Relaxed crystal structures

KSiH3 (Pnma), relaxed in r2SCANh:
{"group": "Pnma", "cell": {"a": 8.8, "b": 5.341, "c": 6.741}, "sites": [["K", "4c", 0.1965, 0.25, 0.1579], ["Si", "4c", 0.0315, 0.25, 0.6578], ["H", "4c", 0.1937, 0.25, 0.5745], ["H", "8d", 0.0662, 0.0413, 0.8098]]}

BeH2 (Ibam), relaxed in r2SCANh:
{"group": "Ibam", "cell": {"a": 8.949, "b": 4.104, "c": 7.632}, "sites": [["Be", "4a", 0, 0, 0.25], ["Be", "8j", 0.1681, 0.1226, 0], ["H", "16k", 0.0882, 0.2247, 0.1517], ["H", "8j", 0.3107, 0.2778, 0]]}

Y(BH4)3 (Fm-3c), relaxed in r2SCANh:
{"group": "Fm-3c", "cell": {"a": 10.987}, "sites": [["Y", "8b", 0, 0, 0], ["B", "24c", 0.25, 0, 0], ["H", "96i", 0, 0.1887, 0.0927]]}

Sc(BH4)3 (Fm-3c), relaxed in r2SCANh:
{"group": "Fm-3c", "cell": {"a": 10.41}, "sites": [["Sc", "8b", 0, 0, 0], ["B", "24c", 0.25, 0, 0], ["H", "96i", 0, 0.1849, 0.0974]]}

LaSc(BH4)6 (Fm-3), relaxed in r2SCAN:
{"group": "Fm-3", "cell": {"a": 11.035}, "sites": [["Sc", "4a", 0, 0, 0], ["La", "4b", 0.5, 0.5, 0.5], ["B", "24e", 0.2366, 0, 0], ["H", "48h", 0, 0.1747, 0.0917], ["H", "48h", 0, 0.0926, 0.2978]]}

CaHf(BH4)6 (Fm-3), relaxed in r2SCANh:
{"group": "Fm-3", "cell": {"a": 10.814}, "sites": [["Hf", "4a", 0, 0, 0], ["Ca", "4b", 0.5, 0.5, 0.5], ["B", "24e", 0.2383, 0, 0], ["H", "48h", 0, 0.172, 0.093], ["H", "48h", 0, 0.0947, 0.2975]]}

NdSc(BH4)6 (Fm-3), relaxed in r2SCANh:
{"group": "Fm-3", "cell": {"a": 10.9}, "sites": [["Sc", "4a", 0, 0, 0], ["Nd", "4b", 0.5, 0.5, 0.5], ["B", "24e", 0.2391, 0, 0], ["H", "48h", 0, 0.1766, 0.0928], ["H", "48h", 0, 0.0938, 0.3007]]}

Lu(BH4)3 (Fm-3c), relaxed in r2SCAN:
{"group": "Fm-3c", "cell": {"a": 10.756}, "sites": [["Lu", "8b", 0, 0, 0], ["B", "24c", 0.25, 0, 0], ["H", "96i", 0, 0.1873, 0.0947]]}

CeSc(BH4)6 (Fm-3), relaxed in r2SCANh:
{"group": "Fm-3", "cell": {"a": 10.962}, "sites": [["Sc", "4a", 0, 0, 0], ["Ce", "4b", 0.5, 0.5, 0.5], ["B", "24e", 0.2379, 0, 0], ["H", "48h", 0, 0.1757, 0.0923], ["H", "48h", 0, 0.0931, 0.2995]]}

LaSc(BH4)6 (Fm-3), relaxed in r2SCANh:
{"group": "Fm-3", "cell": {"a": 11.026}, "sites": [["La", "4a", 0, 0, 0], ["Sc", "4b", 0.5, 0.5, 0.5], ["B", "24e", 0.2635, 0, 0], ["H", "48h", 0, 0.0917, 0.3253], ["H", "48h", 0, 0.2023, 0.0926]]}

LaSc(BH4)6 (P-31c), relaxed in r2SCANh:
{"group": "P-31c", "cell": {"a": 7.675, "c": 13.066}, "sites": [["Sc", "2b", 0, 0, 0], ["La", "2c", "1/3", "2/3", 0.25], ["B", "12i", 0.1831, 0.3224, 0.1132], ["H", "12i", 0.0197, 0.1769, 0.1339], ["H", "12i", 0.2526, 0.2986, 0.0342], ["H", "12i", 0.3006, 0.348, 0.1827], ["H", "12i", 0.1579, 0.466, 0.1006]]}

LaSc(BH4)6 (R32), relaxed in r2SCANh:
{"group": "R32", "cell": {"a": 7.737, "c": 38.785}, "sites": [["La", "6c", 0, 0, 0.1196], ["Sc", "6c", 0, 0, 0.3702], ["B", "9d", 0.5006, 0, 0], ["B", "9e", 0.4934, 0, 0.5], ["B", "18f", 0.1781, 0.3525, 0.0763], ["H", "18f", 0.5781, 0.9685, 0.0248], ["H", "18f", 0.3367, 0.856, 0.9934], ["H", "18f", 0.3421, 0.4986, 0.0809], ["H", "18f", 0.0952, 0.3707, 0.051], ["H", "18f", 0.0752, 0.3341, 0.1015], ["H", "18f", 0.2013, 0.2093, 0.0716], ["H", "18f", 0.8062, 0.8124, 0.1691], ["H", "18f", 0.9219, 0.6719, 0.1411]]}
